Relaxed crystal structures

MgCr2N3 (P-3m1), relaxed in r2SCAN:
{"group": "P-3m1", "cell": {"a": 2.922, "c": 7.333}, "sites": [["Mg", "1a", 0, 0, 0], ["Cr", "2d", "1/3", "2/3", 0.6663], ["N", "2d", "1/3", "2/3", 0.1847], ["N", "1b", 0, 0, 0.5]]}

LiCr2N3 (P-3m1), relaxed in r2SCAN:
{"group": "P-3m1", "cell": {"a": 2.911, "c": 7.233}, "sites": [["Li", "1a", 0, 0, 0], ["Cr", "2d", "1/3", "2/3", 0.6811], ["N", "2d", "1/3", "2/3", 0.1961], ["N", "1b", 0, 0, 0.5]]}

NiCr7N8 (P4/mmm), relaxed in r2SCAN:
{"group": "P4/mmm", "cell": {"a": 5.854, "c": 4.122}, "sites": [["Ni", "1a", 0, 0, 0], ["Cr", "1c", 0.5, 0.5, 0], ["Cr", "2f", 0, 0.5, 0], ["Cr", "4k", 0.249, 0.249, 0.5], ["N", "4j", 0.2511, 0.2511, 0], ["N", "1b", 0, 0, 0.5], ["N", "1d", 0.5, 0.5, 0.5], ["N", "2e", 0, 0.5, 0.5]]}

MgCrN2 (C2/c), relaxed in r2SCAN:
{"group": "C2/c", "cell": {"a": 5.946, "b": 5.994, "c": 5.098, "beta": 124.84}, "sites": [["Mg", "4e", 0, 0.1207, 0.25], ["Cr", "4e", 0, 0.5934, 0.25], ["N", "8f", 0.2282, 0.3777, 0.2197]]}

Mg2Cr3N5 (R-3m), relaxed in r2SCAN:
{"group": "R-3m", "cell": {"a": 2.954, "c": 36.263}, "sites": [["Cr", "3a", 0, 0, 0], ["Cr", "6c", 0, 0, 0.1992], ["Mg", "6c", 0, 0, 0.4009], ["N", "6c", 0, 0, 0.303], ["N", "6c", 0, 0, 0.1045], ["N", "3b", 0, 0, 0.5]]}

CuCr2N3 (R-3m), relaxed in r2SCAN:
{"group": "R-3m", "cell": {"a": 2.92, "c": 24.255}, "sites": [["Cu", "3a", 0, 0, 0], ["Cr", "6c", 0, 0, 0.2204], ["N", "6c", 0, 0, 0.076], ["N", "3b", 0, 0, 0.5]]}

Mg2Cr3N5 (P63/mmc), relaxed in r2SCAN:
{"group": "P6_3/mmc", "cell": {"a": 2.874, "c": 24.952}, "sites": [["N", "2a", 0, 0, 0], ["Cr", "4f", "1/3", "2/3", 0.0494], ["N", "4f", "1/3", "2/3", 0.594], ["Mg", "4e", 0, 0, 0.1477], ["N", "4f", "1/3", "2/3", 0.2028], ["Cr", "2d", "1/3", "2/3", 0.75]]}

Mg2Cr3N5 (Cmc21), relaxed in r2SCAN:
{"group": "Cmc2_1", "cell": {"a": 16.261, "b": 5.645, "c": 5.035}, "sites": [["Cr", "4a", 0, 0.339, 0], ["Cr", "8b", 0.1997, 0.3316, -0.0068], ["Mg", "8b", 0.3984, 0.3282, -0.0105], ["N", "4a", 0, 0.3587, 0.3666], ["N", "8b", 0.2094, 0.3485, 0.3704], ["N", "8b", 0.4013, 0.3097, 0.4101]]}
